Relaxed structures: Fm-3m PtIn2(110) on Pnma NiSi(111)

4 cells of PtIn2(110) on 3 of NiSi(111), with [1-12] along [10-1]; the film is strained by +2.4% and −3.6% in the plane and +0.9% along its normal. The learned potential PET-MAD placed the film on the substrate, for up to three pairs of terminations. DFT then relaxed up to 6 Å on each side of the interface, with the rest of the substrate held and the rest of the film rigid, and the same atoms of each slab alone.

The interface (48 In, 60 Ni, 24 Pt and 60 Si atoms), relaxed in r2SCAN+rVV10:
192
Lattice="4.2806 6.2264 0 -14.0121 6.2264 0 0 0 38.4" pbc="T T F"
Si -3.016 2.707 7.008
Si -10.931 8.934 7.008
Si -4.833 8.934 7.008
Ni -1.384 1.145 7.2
Si -10.892 5.717 7.177
Si -4.794 5.717 7.177
Si 1.303 5.717 7.177
Si -13.231 6.461 7.188
Si -7.133 6.461 7.188
Si -1.036 6.461 7.188
Ni -9.298 7.371 7.2
Ni -3.2 7.371 7.2
Ni -8.671 4.868 7.449
Ni -2.573 4.868 7.449
Ni -10.488 11.094 7.449
Si -6.825 3.432 7.579
Si -0.727 3.432 7.579
Si -8.642 9.659 7.579
Ni -4.67 3.71 8.316
Ni 1.428 3.71 8.316
Ni -6.487 9.936 8.316
Ni -11.625 7.452 8.637
Ni -5.527 7.452 8.637
Ni 0.571 7.452 8.637
Si -1.451 1.576 9.381
Si -9.366 7.802 9.381
Si -3.268 7.802 9.381
Ni -13.772 6.249 9.549
Ni -7.674 6.249 9.549
Ni -1.576 6.249 9.549
Si -9.07 4.47 9.696
Si -2.973 4.47 9.696
Si -11.515 5.456 9.731
Si -5.417 5.456 9.731
Si 0.68 5.456 9.731
Si -10.887 10.696 9.696
Ni -6.819 3.718 9.947
Ni -0.721 3.718 9.947
Ni -8.636 9.944 9.947
Si 0.983 2.192 10.093
Si -6.931 8.418 10.093
Si -0.833 8.418 10.093
Ni -2.88 2.489 10.867
Ni -10.795 8.715 10.867
Ni -4.697 8.715 10.867
Ni -9.827 6.234 11.101
Ni -3.729 6.234 11.101
Ni 2.368 6.234 11.101
Si -13.677 6.536 11.829
Si -7.58 6.536 11.829
Si -1.482 6.536 11.829
Ni -5.871 5.009 12.04
Ni 0.227 5.009 12.04
Ni -7.688 11.235 12.04
Si -7.279 3.246 12.183
Si -1.182 3.246 12.183
Si -3.622 4.249 12.242
Si 2.475 4.249 12.242
Si -9.096 9.472 12.183
Si -5.439 10.476 12.242
Ni -5.031 2.486 12.385
Ni 1.067 2.486 12.385
Ni -6.848 8.712 12.385
Si -11.237 7.185 12.597
Si -5.139 7.185 12.597
Si 0.959 7.185 12.597
Ni -1.083 1.273 13.303
Ni -8.992 7.488 13.312
Ni -2.893 7.481 13.312
Ni -8.006 5.013 13.582
Ni -1.919 5.011 13.591
Ni -9.819 11.233 13.565
Si -11.88 5.311 14.333
Si -5.784 5.312 14.351
Si 0.306 5.319 14.356
Ni -4.078 3.775 14.532
Ni 2.013 3.771 14.468
Ni -5.906 9.998 14.5
Si 0.608 2.014 14.687
Si -7.309 8.223 14.728
Si -1.203 8.223 14.71
Si -9.752 9.239 14.719
Si -3.649 9.237 14.698
Si -1.832 3.03 14.774
Ni -11.15 7.472 14.876
Ni -5.056 7.48 14.862
Ni 1.06 7.491 14.912
Si 2.766 5.964 15.004
Si -9.399 5.971 15.065
Si -3.314 5.975 15.082
Ni -13.296 6.244 15.848
Ni -7.155 6.254 15.93
Ni -1.064 6.256 15.906
Ni -6.264 3.751 16.04
Ni -0.13 3.769 16.077
Ni -8.082 10.011 16.06
Si 2.178 4.158 16.7
Si -3.978 4.185 16.808
Si -5.838 10.399 16.761
Ni -4.075 8.856 16.94
Ni -10.157 8.846 16.963
Ni -2.258 2.678 17.087
Si -0.102 1.785 17.231
Ni 2.765 6.356 17.199
Si -11.635 7.13 17.205
Si -5.474 7.149 17.238
Ni -3.305 6.297 17.323
Ni -9.45 6.359 17.274
Si 0.517 7.261 17.314
Si -1.922 8.016 17.28
Si -7.99 8.073 17.327
Si -7.854 4.745 17.643
Si -9.571 10.971 17.639
Si -1.493 4.776 17.749
Ni -5.683 5.127 17.986
Ni 0.702 5.188 17.966
Ni -7.354 11.286 18.143
Ni 1.559 2.695 18.256
Ni -4.648 2.824 18.435
Ni -6.208 8.894 18.367
Pt -9.187 4.909 19.726
In 2.005 6.507 19.834
In -6.896 3.307 19.94
In -2.563 6.491 19.923
In -6.952 6.678 19.9
In -11.719 6.871 19.94
In -2.593 3.193 19.991
Pt -9.579 11.297 19.986
Pt -0.411 4.716 20.107
Pt -4.722 4.891 20.246
In -7.346 9.852 20.348
In 2.163 3.656 20.45
In -9.398 6.411 22.125
Pt -2.369 1.659 22.23
Pt -2.629 8.017 22.221
In -4.878 9.631 22.186
In -0.359 6.371 22.267
Pt -7.183 8.041 22.319
In 0.009 0.216 22.353
In -4.658 3.307 22.403
In -0.174 3.278 22.404
In -4.889 6.482 22.379
Pt -11.73 7.98 22.375
In -9.506 9.587 22.386
Pt -9.313 4.909 24.519
In -7.026 3.325 24.56
In -2.452 3.295 24.562
In 2.105 3.342 24.595
Pt -4.753 4.893 24.625
Pt -0.235 4.902 24.608
In -11.633 6.43 24.61
In 2.031 6.444 24.58
In -7.092 6.467 24.569
In -2.52 6.479 24.551
In -7.277 9.58 24.6
Pt -9.644 11.126 24.623
In -0.013 0.227 26.855
Pt -2.333 1.785 26.855
In -4.654 3.343 26.856
In -0.08 3.343 26.856
In -9.451 6.454 26.855
In -4.878 6.454 26.855
In -0.305 6.454 26.855
Pt -11.772 8.012 26.855
Pt -7.199 8.012 26.855
Pt -2.626 8.012 26.855
In -9.519 9.569 26.856
In -4.946 9.569 26.856
In -7.021 3.35 29.113
In -2.448 3.35 29.113
In 2.125 3.35 29.113
Pt -9.34 4.895 29.139
Pt -4.767 4.895 29.139
Pt -0.194 4.895 29.139
In -11.659 6.442 29.107
In -7.086 6.442 29.107
In -2.512 6.442 29.107
In 2.061 6.442 29.107
In -7.314 9.576 29.113
Pt -9.633 11.121 29.139
Pt -2.336 1.78 31.301
Pt -11.774 8.006 31.301
Pt -7.201 8.006 31.301
Pt -2.628 8.006 31.301
In -0.033 0.255 31.428
In -4.639 3.303 31.425
In -0.066 3.303 31.425
In -9.472 6.481 31.428
In -4.898 6.481 31.428
In -0.325 6.481 31.428
In -9.505 9.53 31.425
In -4.931 9.53 31.425

The strained slab of Fm-3m PtIn2(110) alone (48 In and 24 Pt atoms), relaxed in r2SCAN+rVV10:
72
Lattice="4.2806 6.2264 0 -14.0121 6.2264 0 0 0 25.6" pbc="T T F"
In -7.05 3.385 7.025
In -2.477 3.385 7.025
In 2.096 3.385 7.025
In -11.656 6.485 7.025
In -7.083 6.485 7.025
In -2.509 6.485 7.025
In 2.064 6.485 7.025
In -7.343 9.611 7.025
Pt -9.353 4.935 7.221
Pt -4.78 4.935 7.221
Pt -0.207 4.935 7.221
Pt -9.646 11.161 7.221
Pt -2.347 1.822 9.337
Pt -11.786 8.049 9.337
Pt -7.212 8.049 9.337
Pt -2.639 8.049 9.337
In -0.021 0.262 9.403
In -4.672 3.383 9.404
In -0.099 3.383 9.404
In -9.46 6.488 9.403
In -4.887 6.488 9.403
In -0.313 6.488 9.403
In -9.538 9.609 9.404
In -4.965 9.609 9.404
In -7.038 3.37 11.65
In -2.465 3.37 11.65
In 2.108 3.37 11.65
In -7.331 9.596 11.65
Pt -9.352 4.936 11.667
Pt -4.779 4.936 11.667
Pt -0.206 4.936 11.667
In -11.666 6.502 11.65
In -7.093 6.502 11.65
In -2.52 6.502 11.65
In 2.053 6.502 11.651
Pt -9.645 11.162 11.667
In -0.026 0.265 13.93
Pt -2.346 1.823 13.93
In -4.667 3.381 13.93
In -0.093 3.381 13.93
In -9.464 6.492 13.93
In -4.891 6.492 13.93
In -0.318 6.492 13.93
Pt -11.785 8.05 13.93
Pt -7.212 8.05 13.93
Pt -2.639 8.05 13.93
In -9.533 9.607 13.93
In -4.959 9.607 13.93
In -7.034 3.388 16.187
In -2.461 3.388 16.187
In 2.112 3.388 16.187
Pt -9.354 4.933 16.213
Pt -4.78 4.933 16.213
Pt -0.207 4.933 16.213
In -11.672 6.48 16.181
In -7.099 6.48 16.181
In -2.526 6.48 16.181
In 2.048 6.48 16.181
In -7.327 9.614 16.187
Pt -9.646 11.159 16.213
Pt -2.349 1.818 18.375
Pt -11.788 8.044 18.375
Pt -7.214 8.044 18.375
Pt -2.641 8.044 18.375
In -0.046 0.292 18.502
In -4.652 3.341 18.499
In -0.079 3.341 18.499
In -9.485 6.519 18.502
In -4.912 6.519 18.502
In -0.338 6.519 18.502
In -9.518 9.568 18.499
In -4.945 9.568 18.499

The interface (48 In, 60 Ni, 24 Pt and 60 Si atoms), relaxed in r2SCAN+rVV10:
192
Lattice="4.2806 6.2264 0 -14.0121 6.2264 0 0 0 38.4" pbc="T T F"
Ni -11.272 7.168 7.005
Ni -5.175 7.168 7.005
Ni 0.923 7.168 7.005
Si -1.191 1.406 7.295
Si -9.106 7.633 7.295
Si -3.008 7.633 7.295
Si -11.307 5.046 7.481
Si -5.209 5.046 7.481
Si 0.888 5.046 7.481
Si -8.976 4.424 7.624
Si -2.879 4.424 7.624
Ni -13.497 6.068 7.614
Ni -7.399 6.068 7.614
Ni -1.302 6.068 7.614
Si -10.793 10.65 7.624
Ni -6.794 3.553 7.877
Ni -0.696 3.553 7.877
Ni -8.611 9.779 7.877
Si 1.106 2.139 7.951
Si -6.808 8.365 7.951
Si -0.711 8.365 7.951
Ni -2.784 2.45 8.813
Ni -10.699 8.677 8.813
Ni -4.601 8.677 8.813
Ni -9.773 6.186 9.023
Ni -3.675 6.186 9.023
Ni 2.422 6.186 9.023
Si -13.656 6.534 9.774
Si -7.558 6.534 9.774
Si -1.461 6.534 9.774
Ni -5.838 5 9.92
Ni 0.259 5 9.92
Ni -7.655 11.226 9.92
Si -7.236 3.247 10.132
Si -1.139 3.247 10.132
Si -3.595 4.207 10.136
Si 2.502 4.207 10.136
Si -9.053 9.473 10.132
Si -5.412 10.433 10.136
Ni -5.005 2.459 10.304
Ni 1.093 2.459 10.304
Ni -6.822 8.685 10.304
Si -11.21 7.145 10.494
Si -5.112 7.145 10.494
Si 0.985 7.145 10.494
Ni -1.063 1.245 11.247
Ni -8.978 7.471 11.247
Ni -2.88 7.471 11.247
Ni -8.003 4.991 11.511
Ni -1.905 4.991 11.511
Ni -9.82 11.217 11.511
Si -11.86 5.287 12.218
Si -5.763 5.287 12.218
Si 0.335 5.287 12.218
Ni -4.054 3.76 12.429
Ni 2.044 3.76 12.429
Ni -5.871 9.986 12.429
Si 0.635 1.997 12.572
Si -1.805 3 12.632
Si -7.279 8.223 12.572
Si -1.182 8.223 12.572
Si -9.72 9.226 12.632
Si -3.622 9.226 12.632
Ni -11.129 7.463 12.775
Ni -5.031 7.463 12.775
Ni 1.067 7.463 12.775
Si -9.42 5.936 12.986
Si -3.322 5.936 12.986
Si 2.776 5.936 12.986
Ni -13.262 6.238 13.711
Ni -7.181 6.228 13.711
Ni -1.077 6.241 13.729
Ni -6.199 3.751 13.975
Ni -0.099 3.779 13.962
Ni -8.005 9.969 13.972
Si -3.963 4.062 14.74
Si 2.142 4.08 14.713
Si -5.761 10.277 14.72
Ni -2.252 2.528 14.888
Ni -4.064 8.744 14.919
Ni -10.174 8.76 14.9
Si 0.015 1.787 15.07
Si -11.565 6.989 15.066
Si -5.486 6.986 15.069
Si 0.624 6.994 15.084
Si -7.944 7.974 15.134
Ni 2.881 6.252 15.248
Si -1.809 7.994 15.159
Ni -9.332 6.229 15.286
Ni -3.215 6.238 15.289
Si -9.41 10.93 15.441
Si -7.603 4.695 15.475
Si -1.511 4.702 15.475
Ni -5.353 5.013 16.248
Ni 0.759 5.018 16.25
Ni -7.162 11.242 16.226
Ni 1.711 2.531 16.433
Ni -6.276 8.721 16.42
Ni -4.385 2.497 16.482
Si -2.2 2.862 17.196
Si -3.989 9.035 17.242
Si -10.113 9.099 17.22
Ni -0.431 1.376 17.3
Ni -8.392 7.596 17.494
Ni -2.171 7.59 17.485
Si 2.435 5.955 17.608
Si -12.252 6.826 17.595
Ni -9.38 11.308 17.631
Ni -7.652 5.045 17.683
Ni -1.519 5.059 17.699
Si -9.858 5.906 17.661
Si -3.786 6.06 17.662
Si 0.054 6.728 17.699
Si -6.157 6.784 17.678
Si -5.915 3.526 17.93
Si 0.181 3.455 17.914
Si -7.749 9.752 17.997
Ni -3.767 3.95 18.417
Ni 2.343 3.931 18.412
Ni -5.604 10.053 18.363
Pt -11.757 5.823 19.715
Pt -2.804 6.146 19.897
Pt 1.649 6.248 19.878
Pt -7.235 6.556 19.863
In -9.784 7.867 19.901
In -0.18 1.468 19.983
In -4.918 8.041 19.979
In -0.64 7.914 20.087
In -0.51 4.639 20.213
In -9.956 10.898 20.201
In -5.18 4.854 20.374
In -9.265 4.903 20.504
In -12.028 7.585 22.204
In -2.619 1.447 22.284
Pt -0.325 2.937 22.29
In -2.647 4.575 22.332
In 1.86 4.604 22.299
In -2.856 7.624 22.297
In -7.433 7.697 22.333
Pt -9.818 9.222 22.297
In -7.534 10.773 22.305
Pt -4.918 3.051 22.419
Pt -5.146 9.252 22.426
In -7.183 4.583 22.515
In -0.233 1.451 24.585
In -0.439 4.531 24.58
Pt -11.936 6.137 24.57
Pt -2.739 6.124 24.606
Pt 1.804 6.117 24.598
In -9.682 7.708 24.573
In -5.073 7.677 24.622
In -0.493 7.674 24.614
In -9.896 10.787 24.579
In -9.617 4.612 24.66
In -4.997 4.602 24.673
Pt -7.351 6.17 24.651
In -2.592 1.456 26.876
Pt -4.913 3.014 26.876
Pt -0.339 3.014 26.876
In -7.233 4.572 26.876
In -2.66 4.572 26.876
In 1.913 4.572 26.876
In -12.031 7.682 26.876
In -7.458 7.682 26.876
In -2.885 7.682 26.876
Pt -9.778 9.24 26.876
Pt -5.205 9.24 26.876
In -7.526 10.798 26.876
In -0.226 1.444 29.128
In -9.601 4.579 29.133
In -5.027 4.579 29.133
In -0.454 4.579 29.133
In -9.665 7.671 29.128
In -5.092 7.671 29.128
In -0.519 7.671 29.128
In -9.893 10.805 29.133
Pt -11.92 6.123 29.159
Pt -7.347 6.123 29.159
Pt -2.773 6.123 29.159
Pt 1.8 6.123 29.159
Pt -4.915 3.009 31.321
Pt -0.342 3.009 31.321
Pt -9.781 9.235 31.321
Pt -5.208 9.235 31.321
In -2.612 1.483 31.448
In -7.218 4.532 31.445
In -2.645 4.532 31.445
In 1.928 4.532 31.445
In -12.051 7.71 31.448
In -7.478 7.71 31.448
In -2.905 7.709 31.448
In -7.511 10.758 31.445

The interface (48 In, 60 Ni, 24 Pt and 60 Si atoms), relaxed in r2SCAN+rVV10:
192
Lattice="4.2806 6.2264 0 -14.0121 6.2264 0 0 0 38.4" pbc="T T F"
Ni -4.497 3.507 6.804
Ni 1.601 3.507 6.804
Ni -6.314 9.733 6.804
Ni -11.343 7.321 7.2
Ni -5.246 7.321 7.2
Ni 0.852 7.321 7.2
Si -1.274 1.474 7.563
Si -9.189 7.7 7.563
Si -3.091 7.7 7.563
Si -8.956 4.412 7.918
Si -2.858 4.412 7.918
Si -11.433 5.252 7.863
Si -5.335 5.252 7.863
Si 0.762 5.252 7.863
Ni -13.59 6.112 7.931
Ni -7.493 6.112 7.931
Ni -1.395 6.112 7.931
Si -10.773 10.638 7.918
Ni -6.799 3.598 8.219
Ni -0.702 3.598 8.219
Ni -8.616 9.825 8.219
Si 1.026 2.068 8.355
Si -6.889 8.295 8.355
Si -0.791 8.295 8.355
Ni -2.786 2.448 9.156
Ni -10.7 8.675 9.156
Ni -4.603 8.675 9.156
Ni -9.802 6.184 9.284
Ni -3.705 6.184 9.284
Ni 2.393 6.184 9.284
Si -13.675 6.51 10.121
Si -7.578 6.51 10.121
Si -1.48 6.51 10.121
Ni -5.837 5.004 10.26
Ni 0.26 5.004 10.26
Ni -7.654 11.231 10.26
Si -3.593 4.221 10.449
Si 2.504 4.22 10.449
Si -5.41 10.447 10.449
Si -7.235 3.248 10.456
Si -1.138 3.248 10.456
Si -9.052 9.474 10.456
Ni -5.003 2.46 10.629
Ni 1.095 2.46 10.629
Ni -6.82 8.687 10.629
Si -11.204 7.143 10.819
Si -5.106 7.142 10.819
Si 0.991 7.143 10.819
Ni -1.069 1.246 11.575
Ni -8.983 7.473 11.575
Ni -2.886 7.473 11.575
Ni -8.005 4.987 11.843
Ni -1.907 4.987 11.843
Ni -9.822 11.213 11.843
Si -11.86 5.287 12.549
Si -5.763 5.287 12.549
Si 0.335 5.287 12.549
Ni -4.054 3.76 12.76
Ni 2.044 3.76 12.76
Ni -5.871 9.986 12.76
Si 0.635 1.997 12.903
Si -7.279 8.223 12.903
Si -1.182 8.223 12.903
Si -1.805 3 12.963
Si -9.72 9.226 12.963
Si -3.622 9.226 12.963
Ni -11.129 7.463 13.106
Ni -5.031 7.463 13.106
Ni 1.067 7.463 13.106
Si -9.425 5.934 13.313
Si -3.326 5.931 13.336
Si 2.77 5.934 13.335
Ni -13.277 6.234 14.04
Ni -7.166 6.243 14.036
Ni -1.084 6.235 14.051
Ni -6.183 3.744 14.28
Ni -0.1 3.751 14.313
Ni -8.01 9.991 14.29
Si -5.757 10.285 15.026
Si -3.944 4.036 15.057
Si 2.135 4.062 15.07
Ni -10.161 8.742 15.226
Ni -4.043 8.761 15.241
Ni -2.237 2.52 15.277
Si -11.577 6.983 15.387
Si -5.475 7.03 15.389
Si 0.615 6.994 15.411
Si 0.006 1.758 15.491
Si -7.908 8.008 15.457
Si -1.816 7.997 15.504
Ni -9.333 6.239 15.573
Ni -3.226 6.244 15.623
Ni 2.874 6.241 15.615
Si -7.594 4.692 15.742
Si -1.508 4.688 15.808
Si -9.44 10.916 15.776
Ni -5.342 5.049 16.496
Ni -7.153 11.216 16.541
Ni 0.768 5.035 16.622
Ni -4.397 2.522 16.82
Ni -12.279 8.732 16.786
Ni -6.157 8.807 16.808
Si -10.171 9.143 17.556
Si -4.007 9.115 17.623
Si -2.206 2.823 17.681
Ni -8.441 7.522 17.673
Ni -0.335 1.327 17.812
Ni -7.498 5.058 17.911
Si -9.674 5.558 17.858
Si -3.703 5.778 17.919
Si -6.175 6.873 17.889
Ni -2.247 7.606 17.86
Ni -1.544 5.035 18.002
Si 2.487 5.775 17.97
Si -12.049 6.752 17.966
Si -0.029 6.773 18.013
Ni -9.347 11.28 17.971
Si 0.222 3.493 18.24
Si -7.763 9.633 18.189
Si -5.777 3.592 18.311
Pt -5.5 5.618 19.809
Pt -10.418 6.558 19.88
In -2.973 1.567 20.245
Pt 3.444 6.083 20.173
Pt -1.025 6.378 20.23
In -3.515 7.677 20.235
In -3.004 4.489 20.258
In -8.188 4.653 20.347
In -7.919 7.731 20.29
In -12.83 7.901 20.349
In 1.151 4.673 20.469
In -8.141 10.966 20.457
In -5.584 4.578 22.433
Pt -3.202 3.052 22.534
In -5.81 7.603 22.45
In -10.391 7.717 22.475
Pt -3.633 9.256 22.462
In -10.424 10.823 22.547
In -0.929 1.436 22.567
Pt 1.286 3.075 22.647
In -10.186 4.642 22.568
In -1.001 4.71 22.573
In -1.239 7.769 22.55
Pt -8.088 9.239 22.552
In -3.156 1.506 24.804
In -7.936 4.582 24.768
In -3.384 4.607 24.797
Pt -5.696 6.137 24.767
Pt -10.264 6.165 24.797
Pt -1.142 6.196 24.833
Pt 3.455 6.151 24.823
In -12.573 7.703 24.83
In -8.014 7.696 24.8
In -3.47 7.741 24.767
In -8.241 10.817 24.815
In 1.186 4.638 24.858
In -0.949 1.486 27.072
Pt -3.269 3.044 27.072
Pt 1.304 3.044 27.072
In -10.163 4.602 27.072
In -5.59 4.602 27.072
In -1.017 4.602 27.072
In -10.388 7.712 27.072
In -5.814 7.712 27.072
In -1.241 7.712 27.072
Pt -8.135 9.27 27.072
Pt -3.562 9.27 27.072
In -10.456 10.828 27.072
In -3.156 1.474 29.324
In -7.957 4.608 29.329
In -3.384 4.608 29.329
In 1.189 4.608 29.329
In -12.595 7.7 29.324
In -8.022 7.7 29.324
In -3.449 7.7 29.324
In -8.25 10.835 29.329
Pt -10.277 6.153 29.355
Pt -5.703 6.153 29.355
Pt -1.13 6.153 29.355
Pt 3.443 6.153 29.355
Pt -3.272 3.038 31.518
Pt 1.301 3.038 31.518
Pt -8.137 9.265 31.518
Pt -3.564 9.265 31.518
In -0.969 1.513 31.645
In -10.148 4.562 31.641
In -5.575 4.562 31.641
In -1.002 4.562 31.641
In -10.408 7.739 31.645
In -5.835 7.739 31.645
In -1.262 7.739 31.645
In -10.441 10.788 31.641
